Relaxed surfaces of Ta4GeTe4 (Pbam)

Miller indices refer to the conventional cell with roughly a = 10.6 Å, b = 18.3 Å, c = 4.9 Å. A slab's termination, or an adsorbate's site, needn't be the most stable one. Unless it was free, the lattice is the bulk crystal's, which may come from another functional.

A (121) slab (12 Ge, 48 Ta and 48 Te atoms), relaxed in r2SCAN+rVV10 with the first 51 atoms held:
108
Lattice="11.7225 0 0 3.9837 20.4891 0 0 0 29.1545" pbc="T T F"
Ta 1.86 7.561 12.031
Te 13.933 13.418 12.058
Ta 1.261 2.671 12.34
Te 10.744 11.173 12.328
Ta 8.717 13.161 12.258
Ta 10.11 17.897 12.273
Te 6.343 3.807 12.49
Ge 2.375 5.042 12.559
Ge 10.229 15.286 12.559
Ta 12.776 15.95 12.682
Te 3.589 1.105 12.762
Ta 4.75 6.162 12.814
Ta 11.551 5.556 12.996
Ta 7.854 16.191 13.268
Te 7.024 11.069 13.351
Te 11.591 0.377 13.487
Te 3.887 8.761 13.618
Ta 11.608 13.436 13.837
Te 12.438 18.557 13.754
Ta 3.927 3.582 14.11
Ta 10.727 2.975 14.292
Te 11.889 8.032 14.344
Ta 6.686 13.677 14.423
Ge 1.38 4.096 14.546
Ge 9.233 14.34 14.547
Te 9.135 5.331 14.615
Ta 2.495 6.466 14.765
Ta 9.352 11.73 14.832
Ta 10.744 16.466 14.847
Te 8.717 18.454 14.777
Te 5.528 16.208 15.048
Ta 1.895 1.576 15.074
Te 8.402 1.583 15.4
Te 13.2 15.172 15.462
Te 4.27 12.563 15.619
Te 5.084 5.663 15.68
Ta 11.59 5.669 16.006
Te 11.942 11.526 16.033
Ta 6.725 11.269 16.234
Ta 8.118 16.005 16.248
Ta 10.991 0.779 16.316
Te 8.753 9.281 16.303
Te 4.351 1.915 16.466
Ge 12.106 3.15 16.534
Ge 8.237 13.394 16.534
Ta 10.784 14.058 16.658
Te 5.58 19.702 16.737
Ta 2.759 4.271 16.789
Ta 9.559 3.664 16.971
Ta 5.862 14.299 17.243
Te 5.032 9.177 17.326
Te 12.662 5.566 7.275
Te 8.317 16.398 7.727
Te 12.74 13.162 8.384
Ta 10.722 15.118 8.379
Te 5.598 3.315 8.49
Ge 12.295 17.251 8.51
Ta 3.055 4.367 8.555
Ta 1.583 7.369 9.242
Te 9.05 12.995 9.323
Ta 9.898 18.038 9.383
Te 1.756 2.169 9.546
Ta 13.521 15.354 9.94
Te 2.38 9.881 10.034
Ge 3.508 6.152 10.233
Ta 5.845 5.334 10.334
Ta 1.017 4.889 10.379
Ta 8.693 15.576 10.436
Ge 11.221 16.231 10.607
Te 11.006 7.236 10.712
Ta 11.356 13.633 10.838
Te 10.721 20.305 10.826
Ta 12.679 18.299 10.915
Ta 4.414 8.31 11.024
Te 7.564 18.108 11.037
Ta 3.828 3.517 11.102
Te 7.069 7.614 11.259
Te 10.373 3.47 11.428
Te 3.405 17.058 11.496
Te 6.257 14.454 11.656
Te 13.627 19.026 17.455
Te 1.9 6.873 17.591
Ta 9.543 11.595 17.819
Te 10.449 16.677 17.75
Ta 1.926 1.677 18.09
Ta 4.732 11.84 18.143
Ta 8.83 1.116 18.221
Te 9.857 6.104 18.368
Ge 11.118 2.207 18.488
Te 7.219 3.391 18.587
Ta 7.437 9.88 18.57
Te 6.714 16.68 18.687
Ta 12.205 4.567 18.758
Ta 8.714 14.547 18.772
Ge 7.041 12.305 18.88
Ta 15.625 20.254 18.995
Te 3.566 14.068 19.302
Te 11.297 13.314 19.396
Te 3.037 3.744 19.676
Ta 9.665 3.716 19.924
Ta 6.217 14.349 20.017
Te 9.565 9.653 20.313
Te 2.322 0.066 20.413
Ta 8.969 12.331 20.448
Ge 10.06 1.18 20.59
Ta 0.721 2.368 20.659
Te 11.627 4.913 21.531
Te 8.209 14.536 21.902
